Relaxed point defects in BeZnSi2As4 (I-4)

Each is one defect in a periodic cell, named by the atoms that it adds and removes. Nearby atoms may have rearranged, and its site needn't be the most stable one. Unless it was free, the lattice is the bulk crystal's, which may come from another functional.

Na in place of one Be atom (As24Be5NaSi12Zn6, charge -1), relaxed in r2SCAN:
48
Lattice="2.7319 -8.1958 -5.4053 2.7319 8.1958 -5.4053 8.1958 -2.7319 5.4053" pbc="T T T"
Zn 5.436 -2.762 -8.09
As 6.964 -4.03 -6.691
As 4.014 -1.357 -6.71
As 9.567 -1.378 -6.666
As 6.94 1.349 -6.737
As 4.011 4.093 -6.684
Na 2.754 -8.174 -5.396
Si 5.532 -5.41 -5.438
Be 2.733 -2.712 -5.391
Be 8.245 -2.698 -5.398
Si 5.484 0.01 -5.439
Si 10.928 0.017 -5.368
Si 5.482 5.409 -5.383
As 4.097 1.42 -4.154
As 9.519 1.429 -4.161
As 6.858 3.956 -4.17
As 6.845 -6.906 -4.12
As 4.108 -4.024 -4.123
As 9.551 -4.029 -4.121
As 6.839 -1.432 -4.127
As 12.145 -1.264 -3.91
As 4.285 6.725 -3.949
Zn 2.773 -0.04 -2.755
Si 5.546 -8.24 -2.671
Zn 8.212 -5.478 -2.71
Zn 2.769 -5.416 -2.654
Si 5.471 -2.729 -2.702
Si 10.866 -2.701 -2.663
Zn 8.181 0.012 -2.709
Si 5.456 2.726 -2.715
Si 10.871 2.68 -2.724
As 1.505 1.538 -1.475
As 9.454 3.969 -1.457
As 9.65 -6.813 -1.275
As 6.758 -4.123 -1.305
As 4.153 -1.386 -1.288
As 9.56 -1.368 -1.256
As 6.683 1.302 -1.301
Si 8.13 2.709 -0.072
Be 5.471 -5.495 -0.024
Si 8.147 -2.737 0.031
Be 5.431 -0.03 0.008
Be 10.903 -0.005 -0.004
As 9.538 1.344 1.235
As 9.529 -4.184 1.309
As 6.809 -1.282 1.321
Zn 5.401 -2.741 2.631
Si 8.231 0.055 2.68

Na in place of one Be atom (As24Be5NaSi12Zn6, charge +1), relaxed in r2SCAN:
48
Lattice="2.7319 -8.1958 -5.4053 2.7319 8.1958 -5.4053 8.1958 -2.7319 5.4053" pbc="T T T"
Na 5.414 0.116 -10.324
Zn 5.407 -2.79 -8.078
As 6.973 -4.057 -6.694
As 9.576 -1.392 -6.667
As 4.019 -1.347 -6.719
As 6.961 1.339 -6.723
As 4.023 4.089 -6.681
Si 5.51 -5.437 -5.466
Be 8.238 -2.694 -5.415
Si 5.48 0.012 -5.438
As 4.128 -3.997 -4.16
As 6.864 -6.894 -4.138
As 9.556 -4.025 -4.149
As 6.859 -1.417 -4.144
As 4.099 1.428 -4.145
As 9.499 1.464 -4.122
As 6.929 3.987 -4.127
As 4.367 6.596 -3.878
As 11.969 -0.993 -3.708
Si 5.583 -8.23 -2.696
Zn 8.219 -5.464 -2.73
Si 5.493 -2.714 -2.737
Si 10.83 -2.705 -2.669
Zn 2.737 0.015 -2.731
Zn 8.181 0.01 -2.709
Si 5.48 2.735 -2.746
Si 10.908 2.721 -2.727
Zn 2.885 -5.369 -2.648
As 9.663 -6.784 -1.302
As 6.763 -4.115 -1.323
As 4.188 -1.348 -1.33
As 6.707 1.325 -1.301
As 1.374 1.432 -1.348
As 9.611 4.039 -1.304
As 9.548 -1.352 -1.235
Be 5.489 -5.467 -0.06
Si 8.171 2.712 -0.074
Si 8.178 -8.119 -0.033
Be 10.923 -5.428 -0.002
Si 2.822 -2.777 -0.046
Si 8.143 -2.743 0.031
Be 5.452 -0.02 -0.007
Be 10.917 -0.009 -0.01
As 9.551 -4.16 1.303
As 6.796 -1.285 1.319
As 9.553 1.311 1.256
Zn 5.502 -2.755 2.699
Si 8.225 0.017 2.684

Na in place of one Be atom (As24Be5NaSi12Zn6, atomic moments summing to 0.6 μB), relaxed in r2SCAN:
48
Lattice="2.7319 -8.1958 -5.4053 2.7319 8.1958 -5.4053 8.1958 -2.7319 5.4053" pbc="T T T"
Na 5.385 0.145 -10.422
Zn 5.43 -2.783 -8.085
As 6.965 -4.055 -6.695
As 4.029 -1.354 -6.719
As 9.579 -1.391 -6.665
As 6.967 1.336 -6.717
As 4.043 4.093 -6.68
Si 5.521 -5.438 -5.456
Be 2.732 -2.703 -5.405
Be 8.238 -2.698 -5.409
Si 5.484 0.011 -5.43
As 4.131 -4.001 -4.154
As 6.859 -6.901 -4.129
As 9.562 -4.025 -4.144
As 6.858 -1.422 -4.137
As 4.102 1.43 -4.146
As 9.51 1.472 -4.137
As 6.905 3.979 -4.143
As 4.326 6.675 -3.916
As 11.981 -1.018 -3.701
Si 5.577 -8.237 -2.678
Zn 8.218 -5.465 -2.726
Si 5.489 -2.714 -2.721
Si 10.838 -2.717 -2.651
Zn 2.753 -0.004 -2.737
Zn 8.192 0.018 -2.713
Si 5.477 2.734 -2.731
Si 10.91 2.711 -2.716
Zn 2.89 -5.377 -2.635
As 1.407 1.452 -1.383
As 9.66 -6.795 -1.298
As 6.767 -4.113 -1.32
As 4.178 -1.359 -1.313
As 6.712 1.321 -1.305
As 9.579 4.027 -1.343
As 9.551 -1.361 -1.241
Si 8.168 2.711 -0.071
Si 8.175 -8.127 -0.009
Be 5.485 -5.464 -0.04
Si 2.801 -2.768 -0.004
Si 8.143 -2.738 0.038
Be 5.452 -0.02 0
Be 10.923 -0.006 -0.011
As 9.556 1.319 1.248
As 9.55 -4.169 1.301
As 6.8 -1.282 1.323
Zn 5.475 -2.761 2.683
Si 8.232 0.028 2.685
